Relaxed surfaces of ScIn3S6 (R3)

Miller indices refer to the conventional cell with roughly a = 6.6 Å, c = 17.8 Å. A slab's termination, or an adsorbate's site, needn't be the most stable one. Unless it was free, the lattice is the bulk crystal's, which may come from another functional.

A (0001) slab (9 In, 18 S and 3 Sc atoms), relaxed in r2SCAN with the first 12 atoms held:
30
Lattice="6.5697 0 0 -3.2849 5.6895 0 0 0 31.866" pbc="T T F"
In 0 0 12.62
In 0 3.793 13.348
S 4.568 0.044 14.412
S 1.039 1.711 14.412
S 4.248 3.934 14.412
Sc 3.285 1.897 15.621
In 0 0 16.255
S 2.31 0.182 17.351
S 5.257 1.909 17.351
S 2.288 3.598 17.351
In 0 3.793 18.518
In 3.285 1.897 19.246
S 4.198 0.057 8.435
S 1.235 2.026 8.435
S 4.422 3.607 8.435
In 0 0 8.849
Sc 0 3.793 9.778
In 3.285 1.897 10.053
S -1.027 2.045 11.463
S 2.028 3.778 11.463
S -1.001 5.556 11.463
S 0.981 2.006 20.361
S -2.038 3.837 20.361
S 1.057 5.536 20.361
Sc 0 0 21.706
In 0 3.793 22.152
In 3.285 1.897 23.009
S -0.913 1.762 23.4
S 2.216 4.018 23.4
S -1.303 5.599 23.4

A (0001) slab (9 In, 18 S and 3 Sc atoms), relaxed in r2SCAN with the first 12 atoms held:
30
Lattice="6.5697 0 0 -3.2849 5.6895 0 0 0 31.9597" pbc="T T F"
Sc 0 0 12.714
In 0 3.793 13.348
S 1.972 0.013 14.445
S 5.573 1.701 14.445
S 2.31 3.975 14.445
In 3.285 1.897 15.611
In 0 0 16.339
S 4.248 0.141 17.404
S 1.283 1.94 17.404
S 4.323 3.608 17.404
Sc 0 3.793 18.612
In 3.285 1.897 19.246
S 2.314 0.102 8.458
S 5.324 1.953 8.458
S 2.216 3.635 8.458
In 0 0 9.235
In 0 3.793 9.663
In 3.285 1.897 10.056
S 0.989 1.971 11.481
S -2.072 3.848 11.481
S 1.083 5.56 11.481
S -1.05 2.038 20.474
S 2.045 3.761 20.474
S -0.995 5.58 20.474
In 0 0 22.004
Sc 3.285 1.897 22.359
In 0 3.793 22.427
S 4.468 0.044 23.468
S 1.089 1.798 23.468
S 4.298 3.847 23.468
